Relaxed structures from a DFT study of Ru(cyclo[CCHCHCHCH])Cp adsorbed on Ru/Si-terminated CsCl-type RuSi(110)

They can include metastable forms and reference structures, such as a clean host or a free molecule. Learned potentials proposed many of the starting structures, and made any amorphous part.

A slab (C10H9Ru57Si56), relaxed in rev-vdW-DF2 with the first 56 atoms held:
132
Lattice="14.3579 0 0 -4.786 11.8446 0 0 0 25" pbc="T T F"
Si 3.59 0 6
Si 10.768 0 6
Ru 1.196 0.846 6
Ru 8.375 0.846 6
Si 5.982 1.692 6
Si 13.161 1.692 6
Ru 3.59 2.538 6
Ru 10.768 2.538 6
Si 1.196 3.384 6
Si 8.375 3.384 6
Ru -1.196 4.23 6
Ru 5.982 4.23 6
Si 3.59 5.076 6
Si 10.768 5.076 6
Ru 1.196 5.922 6
Ru 8.375 5.922 6
Si -1.196 6.768 6
Si 5.982 6.768 6
Ru 3.59 7.614 6
Ru 10.768 7.614 6
Si 1.197 8.46 6
Si 8.375 8.46 6
Ru -1.196 9.306 6
Ru 5.982 9.306 6
Si -3.59 10.152 6
Si 3.59 10.152 6
Ru 1.197 10.999 6
Ru 8.375 10.999 6
Si 0 0 8.072
Si 7.179 0 8.072
Ru 4.786 0.846 8.072
Ru 11.965 0.846 8.072
Si 2.393 1.692 8.072
Si 9.572 1.692 8.072
Ru 0 2.538 8.072
Ru 7.179 2.538 8.072
Si 4.786 3.384 8.072
Si 11.965 3.384 8.072
Ru 2.393 4.23 8.072
Ru 9.572 4.23 8.072
Si 0 5.076 8.072
Si 7.179 5.076 8.072
Ru -2.393 5.922 8.072
Ru 4.786 5.922 8.072
Si 2.393 6.768 8.072
Si 9.572 6.768 8.072
Ru 0 7.614 8.072
Ru 7.179 7.614 8.072
Si -2.393 8.46 8.072
Si 4.786 8.46 8.072
Ru 2.393 9.306 8.072
Ru 9.572 9.306 8.072
Si 0 10.152 8.072
Si 7.179 10.152 8.072
Ru -2.393 10.999 8.072
Ru 4.786 10.999 8.072
Ru 8.364 0.843 10.08
Ru 1.185 0.857 10.081
Ru 3.591 2.531 10.062
Ru 10.767 2.54 10.082
Ru -1.19 4.233 10.079
Ru 5.994 4.229 10.079
Ru 1.171 5.948 10.107
Ru 8.384 5.937 10.087
Ru 3.579 7.632 10.093
Ru 10.781 7.62 10.094
Ru -1.171 9.263 10.126
Ru 5.978 9.308 10.083
Ru 1.207 10.97 10.124
Ru 8.376 10.998 10.074
Si 3.589 0.003 10.186
Si 10.773 0.006 10.177
Si 5.991 1.703 10.181
Si 13.161 1.697 10.182
Si 1.194 3.379 10.174
Si 8.38 3.387 10.184
Si 3.6 5.065 10.171
Si 10.768 5.073 10.182
Si -1.211 6.757 10.194
Si 5.983 6.768 10.178
Si 1.19 8.461 10.245
Si 8.362 8.457 10.175
Si -3.592 10.157 10.184
Si 3.608 10.166 10.189
Ru 11.97 0.841 12.116
Ru 4.801 0.904 12.11
Ru 7.203 2.545 12.127
Ru -0.01 2.552 12.125
Ru 2.405 4.207 12.098
Ru 9.563 4.233 12.121
Ru 4.802 5.904 12.111
Ru 11.957 5.889 12.12
Ru 7.154 7.611 12.127
Ru 9.528 9.293 12.1
Ru -2.412 11.021 12.098
Ru 4.805 11.035 12.117
Si 14.351 0.004 12.24
Si 2.38 1.679 12.242
Si 0.021 5.081 12.242
Si 2.433 6.712 12.192
Ru 2.418 9.27 12.206
Si 7.191 0.017 12.253
Si 9.595 1.715 12.321
Si 11.934 3.345 12.31
Si 4.818 3.416 12.318
Si 7.184 5.076 12.316
Si 9.536 6.748 12.294
Ru 0.073 7.608 12.261
Si -2.493 8.404 12.294
Si 4.808 8.471 12.267
Si 7.164 10.149 12.307
Si 0.035 10.291 12.349
Ru -1.255 9.277 14.123
C 0.55 8.283 14.267
C 1.864 8.979 14.392
H 1.897 10.035 14.678
C 0.755 6.968 14.821
H -0.03 6.226 14.96
C 2.757 8.045 15.033
H 10.232 9.101 15.03
H -3.008 11.565 14.998
C 2.1 6.835 15.251
H 3.79 8.264 15.304
C -3.133 9.354 15.399
C -2.54 10.657 15.367
H 2.547 5.929 15.658
C -2.212 8.451 16.015
C -1.242 10.569 15.964
H -0.543 11.39 16.104
H -2.38 7.395 16.209
C -1.043 9.206 16.352
H -0.152 8.812 16.835

A slab (C10H9Ru57Si56), relaxed in rev-vdW-DF2 with the first 56 atoms held:
132
Lattice="14.3579 0 0 -4.786 11.8446 0 0 0 25" pbc="T T F"
Si 3.59 0 6
Si 10.768 0 6
Ru 1.196 0.846 6
Ru 8.375 0.846 6
Si 5.982 1.692 6
Si 13.161 1.692 6
Ru 3.59 2.538 6
Ru 10.768 2.538 6
Si 1.196 3.384 6
Si 8.375 3.384 6
Ru -1.196 4.23 6
Ru 5.982 4.23 6
Si 3.59 5.076 6
Si 10.768 5.076 6
Ru 1.196 5.922 6
Ru 8.375 5.922 6
Si -1.196 6.768 6
Si 5.982 6.768 6
Ru 3.59 7.614 6
Ru 10.768 7.614 6
Si 1.197 8.46 6
Si 8.375 8.46 6
Ru -1.196 9.306 6
Ru 5.982 9.306 6
Si -3.59 10.152 6
Si 3.59 10.152 6
Ru 1.197 10.999 6
Ru 8.375 10.999 6
Si 0 0 8.072
Si 7.179 0 8.072
Ru 4.786 0.846 8.072
Ru 11.965 0.846 8.072
Si 2.393 1.692 8.072
Si 9.572 1.692 8.072
Ru 0 2.538 8.072
Ru 7.179 2.538 8.072
Si 4.786 3.384 8.072
Si 11.965 3.384 8.072
Ru 2.393 4.23 8.072
Ru 9.572 4.23 8.072
Si 0 5.076 8.072
Si 7.179 5.076 8.072
Ru -2.393 5.922 8.072
Ru 4.786 5.922 8.072
Si 2.393 6.768 8.072
Si 9.572 6.768 8.072
Ru 0 7.614 8.072
Ru 7.179 7.614 8.072
Si -2.393 8.46 8.072
Si 4.786 8.46 8.072
Ru 2.393 9.306 8.072
Ru 9.572 9.306 8.072
Si 0 10.152 8.072
Si 7.179 10.152 8.072
Ru -2.393 10.999 8.072
Ru 4.786 10.999 8.072
Ru 1.189 0.845 10.081
Ru 8.355 0.856 10.071
Ru 3.593 2.536 10.078
Ru 10.753 2.543 10.06
Ru -1.185 4.203 10.07
Ru 5.994 4.236 10.078
Ru 1.192 5.916 10.072
Ru 8.362 5.956 10.127
Ru 3.578 7.612 10.081
Ru 10.736 7.653 10.14
Ru -1.218 9.3 10.091
Ru 5.984 9.278 10.096
Ru 1.184 10.98 10.085
Ru 8.403 10.964 10.113
Si 3.591 0.004 10.178
Si 10.769 -0.001 10.168
Si 5.982 1.693 10.182
Si 13.171 1.695 10.165
Si 1.2 3.376 10.183
Si 8.368 3.382 10.183
Si 3.584 5.07 10.169
Si 10.775 5.064 10.181
Si -1.187 6.76 10.175
Si 5.973 6.76 10.192
Si 1.211 8.466 10.177
Si -3.583 10.156 10.198
Si 3.585 10.153 10.166
Si 8.365 8.47 10.273
Ru 4.797 0.848 12.116
Ru 11.967 0.885 12.083
Ru 0.016 2.529 12.128
Ru 7.155 2.542 12.128
Ru 2.397 4.232 12.113
Ru 9.566 4.189 12.111
Ru -2.34 5.881 12.086
Ru 4.747 5.889 12.108
Ru 0.048 7.629 12.092
Ru 2.416 9.321 12.13
Ru -2.383 11.043 12.119
Ru 4.753 11.027 12.09
Si 11.982 3.4 12.25
Si 0.032 5.073 12.236
Si 7.159 5.066 12.236
Ru 7.143 7.627 12.239
Si 4.767 8.465 12.206
Si 9.552 11.842 12.224
Si 7.17 0.007 12.327
Si 2.426 1.737 12.31
Si 9.548 1.674 12.264
Si 4.769 3.367 12.328
Si 9.623 6.655 12.3
Si 2.401 6.771 12.318
Si -2.279 8.531 12.267
Ru 9.515 9.297 12.307
Si 0.039 10.179 12.292
Si 7.108 10.285 12.528
Ru 10.944 7.605 14.132
C 9.088 8.408 14.274
C 7.838 7.623 14.373
C 8.749 9.79 14.431
C 6.752 8.519 14.47
C 7.255 9.923 14.462
H 7.822 6.586 14.71
H 5.751 8.258 14.813
H 9.415 10.559 14.82
H -0.492 7.859 14.929
H -1.593 5.392 15.053
H 6.787 10.645 15.137
C -1.471 7.619 15.343
C -2.053 6.313 15.397
C -2.379 8.549 15.938
C 11.03 6.421 16.04
H -2.213 9.615 16.069
H 10.351 5.601 16.257
C 10.833 7.805 16.36
H 9.961 8.217 16.862

A slab (C10H9Ru57Si56), relaxed in rev-vdW-DF2 with the first 56 atoms held:
132
Lattice="14.3579 0 0 -4.786 11.8446 0 0 0 25" pbc="T T F"
Si 3.59 0 6
Si 10.768 0 6
Ru 1.196 0.846 6
Ru 8.375 0.846 6
Si 5.982 1.692 6
Si 13.161 1.692 6
Ru 3.59 2.538 6
Ru 10.768 2.538 6
Si 1.196 3.384 6
Si 8.375 3.384 6
Ru -1.196 4.23 6
Ru 5.982 4.23 6
Si 3.59 5.076 6
Si 10.768 5.076 6
Ru 1.196 5.922 6
Ru 8.375 5.922 6
Si -1.196 6.768 6
Si 5.982 6.768 6
Ru 3.59 7.614 6
Ru 10.768 7.614 6
Si 1.197 8.46 6
Si 8.375 8.46 6
Ru -1.196 9.306 6
Ru 5.982 9.306 6
Si -3.59 10.152 6
Si 3.59 10.152 6
Ru 1.197 10.999 6
Ru 8.375 10.999 6
Si 0 0 8.072
Si 7.179 0 8.072
Ru 4.786 0.846 8.072
Ru 11.965 0.846 8.072
Si 2.393 1.692 8.072
Si 9.572 1.692 8.072
Ru 0 2.538 8.072
Ru 7.179 2.538 8.072
Si 4.786 3.384 8.072
Si 11.965 3.384 8.072
Ru 2.393 4.23 8.072
Ru 9.572 4.23 8.072
Si 0 5.076 8.072
Si 7.179 5.076 8.072
Ru -2.393 5.922 8.072
Ru 4.786 5.922 8.072
Si 2.393 6.768 8.072
Si 9.572 6.768 8.072
Ru 0 7.614 8.072
Ru 7.179 7.614 8.072
Si -2.393 8.46 8.072
Si 4.786 8.46 8.072
Ru 2.393 9.306 8.072
Ru 9.572 9.306 8.072
Si 0 10.152 8.072
Si 7.179 10.152 8.072
Ru -2.393 10.999 8.072
Ru 4.786 10.999 8.072
Ru 1.208 0.845 10.08
Ru 8.382 0.849 10.079
Ru 3.598 2.553 10.087
Ru 10.743 2.564 10.107
Ru -1.207 4.247 10.092
Ru 5.996 4.235 10.094
Ru 1.193 5.923 10.083
Ru 8.401 5.878 10.127
Ru 3.589 7.615 10.073
Ru 10.779 7.586 10.122
Ru -1.208 9.304 10.08
Ru 5.971 9.318 10.082
Ru 1.195 11 10.082
Ru 8.377 10.992 10.062
Si 3.594 0.003 10.184
Si 5.982 1.689 10.182
Si 13.172 1.681 10.171
Si 1.197 3.384 10.178
Si 8.362 3.373 10.195
Si 3.576 5.073 10.175
Si 10.762 5.077 10.244
Si -1.178 6.782 10.188
Si 5.979 6.772 10.184
Si 1.201 8.466 10.176
Si 8.374 8.464 10.187
Si -3.581 10.164 10.181
Si 3.589 10.158 10.182
Si 5.98 11.839 10.175
Ru 4.778 0.85 12.121
Ru 11.977 0.823 12.098
Ru 0.015 2.52 12.112
Ru 7.172 2.505 12.12
Ru 2.368 4.227 12.127
Ru 4.741 5.908 12.1
Ru 7.158 7.636 12.099
Ru 0.019 7.652 12.116
Ru 2.398 9.303 12.116
Ru 9.586 9.364 12.11
Ru -2.369 11.006 12.127
Ru 4.776 11.012 12.125
Si 9.593 1.697 12.244
Si 12.006 3.328 12.193
Ru -2.367 5.888 12.203
Si 4.778 8.464 12.236
Si 7.166 10.139 12.245
Si 0.031 0.031 12.317
Si 2.398 1.693 12.315
Si 4.75 3.363 12.294
Ru 9.649 4.223 12.263
Si 7.077 5.02 12.298
Si 0.021 5.086 12.267
Si 2.378 6.766 12.308
Si 9.605 6.905 12.344
Si -2.381 8.478 12.251
Si 0.022 10.175 12.321
Si 2.363 11.806 12.31
Ru 8.322 5.893 14.124
C 10.131 4.906 14.267
C 11.441 5.611 14.387
H 11.466 6.669 14.669
C 10.345 3.598 14.832
H 9.568 2.848 14.97
C 12.341 4.688 15.034
H 6.372 8.044 14.968
H 5.495 5.49 15.108
C 11.691 3.476 15.261
H -0.986 4.917 15.305
C 6.467 5.848 15.443
C 6.932 7.198 15.354
H 12.144 2.575 15.673
C 8.25 7.254 15.913
H 8.869 8.143 16.004
C 7.486 5.058 16.058
H 7.424 3.999 16.292
C 8.587 5.933 16.342
H 9.522 5.642 16.814

A slab (C10H9Ru57Si56), relaxed in rev-vdW-DF2 with the first 56 atoms held:
132
Lattice="14.3579 0 0 -4.786 11.8446 0 0 0 25" pbc="T T F"
Si 3.59 0 6
Si 10.768 0 6
Ru 1.196 0.846 6
Ru 8.375 0.846 6
Si 5.982 1.692 6
Si 13.161 1.692 6
Ru 3.59 2.538 6
Ru 10.768 2.538 6
Si 1.196 3.384 6
Si 8.375 3.384 6
Ru -1.196 4.23 6
Ru 5.982 4.23 6
Si 3.59 5.076 6
Si 10.768 5.076 6
Ru 1.196 5.922 6
Ru 8.375 5.922 6
Si -1.196 6.768 6
Si 5.982 6.768 6
Ru 3.59 7.614 6
Ru 10.768 7.614 6
Si 1.197 8.46 6
Si 8.375 8.46 6
Ru -1.196 9.306 6
Ru 5.982 9.306 6
Si -3.59 10.152 6
Si 3.59 10.152 6
Ru 1.197 10.999 6
Ru 8.375 10.999 6
Si 0 0 8.072
Si 7.179 0 8.072
Ru 4.786 0.846 8.072
Ru 11.965 0.846 8.072
Si 2.393 1.692 8.072
Si 9.572 1.692 8.072
Ru 0 2.538 8.072
Ru 7.179 2.538 8.072
Si 4.786 3.384 8.072
Si 11.965 3.384 8.072
Ru 2.393 4.23 8.072
Ru 9.572 4.23 8.072
Si 0 5.076 8.072
Si 7.179 5.076 8.072
Ru -2.393 5.922 8.072
Ru 4.786 5.922 8.072
Si 2.393 6.768 8.072
Si 9.572 6.768 8.072
Ru 0 7.614 8.072
Ru 7.179 7.614 8.072
Si -2.393 8.46 8.072
Si 4.786 8.46 8.072
Ru 2.393 9.306 8.072
Ru 9.572 9.306 8.072
Si 0 10.152 8.072
Si 7.179 10.152 8.072
Ru -2.393 10.999 8.072
Ru 4.786 10.999 8.072
Ru 1.175 0.84 10.091
Ru 8.378 0.818 10.099
Ru 3.577 2.519 10.085
Ru 10.794 2.502 10.115
Ru -1.205 4.228 10.081
Ru 5.962 4.241 10.071
Ru 1.199 5.919 10.078
Ru 8.36 5.928 10.06
Ru 3.6 7.62 10.078
Ru 10.78 7.587 10.07
Ru -1.201 9.301 10.072
Ru 5.969 9.339 10.126
Ru 1.186 10.997 10.081
Ru 8.344 11.037 10.138
Si 3.604 0.005 10.178
Si 5.978 1.693 10.166
Si 13.168 1.695 10.197
Si 1.198 3.388 10.178
Si 8.375 3.385 10.168
Si 3.589 5.077 10.182
Si 10.777 5.08 10.165
Si -1.193 6.761 10.183
Si 5.975 6.766 10.182
Si 8.382 8.449 10.181
Si 1.191 8.454 10.169
Si -3.58 10.144 10.175
Si 3.579 10.143 10.192
Si 10.759 0.007 10.272
Ru 4.808 0.86 12.131
Ru 0.011 2.583 12.119
Ru 7.145 2.568 12.09
Ru 2.405 4.233 12.116
Ru 9.573 4.271 12.082
Ru -2.377 5.913 12.128
Ru 4.762 5.926 12.128
Ru 0.004 7.617 12.112
Ru 7.172 7.573 12.111
Ru 2.353 9.274 12.108
Ru 9.624 9.265 12.086
Ru -2.346 11.013 12.093
Si 7.159 0.003 12.206
Si 11.946 3.382 12.223
Si 9.59 6.785 12.25
Si 4.766 8.449 12.236
Si -2.361 8.457 12.237
Ru 4.753 11.008 12.239
Si 0.112 0.071 12.267
Ru 11.911 0.834 12.304
Si 2.432 1.719 12.292
Si 4.776 3.392 12.328
Si 0.034 5.121 12.311
Si 7.155 5.059 12.265
Si 2.376 6.752 12.329
Si 7.229 10.04 12.303
Si 0.007 10.156 12.317
Si 9.502 1.824 12.514
Ru 8.552 10.99 14.133
C 6.696 11.795 14.274
C 11.143 1.333 14.425
C 5.445 11.01 14.373
C 9.145 0.063 14.465
C 9.65 1.466 14.453
H 5.428 9.975 14.713
H 11.809 2.102 14.815
H 3.359 11.648 14.809
H -2.877 11.201 14.921
H 9.18 2.192 15.123
H 10.336 8.753 15.062
C -3.859 10.98 15.338
C 9.893 9.685 15.403
C 0.038 0.084 15.932
C 8.624 9.82 16.05
H 0.223 1.148 16.053
H 7.931 9.014 16.275
C 8.452 11.209 16.361
H 7.589 11.64 16.862
